Relaxed surfaces of GaNaCs2As2 (Ibam)

Miller indices refer to the conventional cell with roughly a = 6.9 Å, b = 15.6 Å, c = 6.6 Å. A slab's termination, or an adsorbate's site, needn't be the most stable one. Unless it was free, the lattice is the bulk crystal's, which may come from another functional.

A (010) slab (8 As, 8 Cs, 4 Ga and 4 Na atoms), relaxed in r2SCAN+D3(BJ):
24
Lattice="6.6409 0 0 0 6.865 0 0 0 30.0579" pbc="T T F"
Cs 3.32 1.652 8.149
Cs 0 5.213 8.149
As 0 2.041 9.636
As 3.32 4.824 9.636
Na 1.66 0 10.98
Na 4.981 0 10.98
Ga 1.66 3.432 10.984
Ga 4.981 3.432 10.984
As 3.32 2.05 12.338
As 0 4.815 12.338
Cs 0 1.593 13.791
Cs 3.32 5.272 13.791
Cs 3.32 1.839 16.267
Cs 0 5.026 16.267
As 0 1.382 17.72
As 3.32 5.483 17.72
Ga 1.66 0 19.074
Ga 4.981 0 19.074
Na 1.66 3.432 19.078
Na 4.981 3.432 19.078
As 3.32 1.392 20.422
As 0 5.473 20.422
Cs 0 1.78 21.909
Cs 3.32 5.085 21.909

A (010) slab (12 As, 12 Cs, 6 Ga and 6 Na atoms), relaxed in r2SCAN+D3(BJ) with the first 12 atoms held:
36
Lattice="6.6409 0 0 0 6.865 0 0 0 38.1321" pbc="T T F"
Cs 3.32 1.84 16.264
Cs 0 5.025 16.264
As 0 1.382 17.712
As 3.32 5.483 17.712
Ga 1.66 0 19.066
Ga 4.981 0 19.066
Na 1.66 3.432 19.066
Na 4.981 3.432 19.066
As 3.32 1.382 20.42
As 0 5.483 20.42
Cs 0 1.84 21.868
Cs 3.32 5.025 21.868
Cs 3.32 1.652 8.149
Cs 0 5.213 8.149
As 0 2.041 9.636
As 3.32 4.824 9.636
Na 1.66 0 10.98
Na 4.981 0 10.98
Ga 1.66 3.432 10.984
Ga 4.981 3.432 10.984
As 3.32 2.05 12.338
As 0 4.815 12.338
Cs 0 1.593 13.791
Cs 3.32 5.272 13.791
Cs 3.32 1.593 24.341
Cs 0 5.272 24.341
As 0 2.05 25.794
As 3.32 4.815 25.794
Ga 1.66 3.432 27.148
Ga 4.981 3.432 27.148
Na 1.66 0 27.152
Na 4.981 0 27.152
As 3.32 2.041 28.496
As 0 4.824 28.496
Cs 0 1.652 29.983
Cs 3.32 5.213 29.983
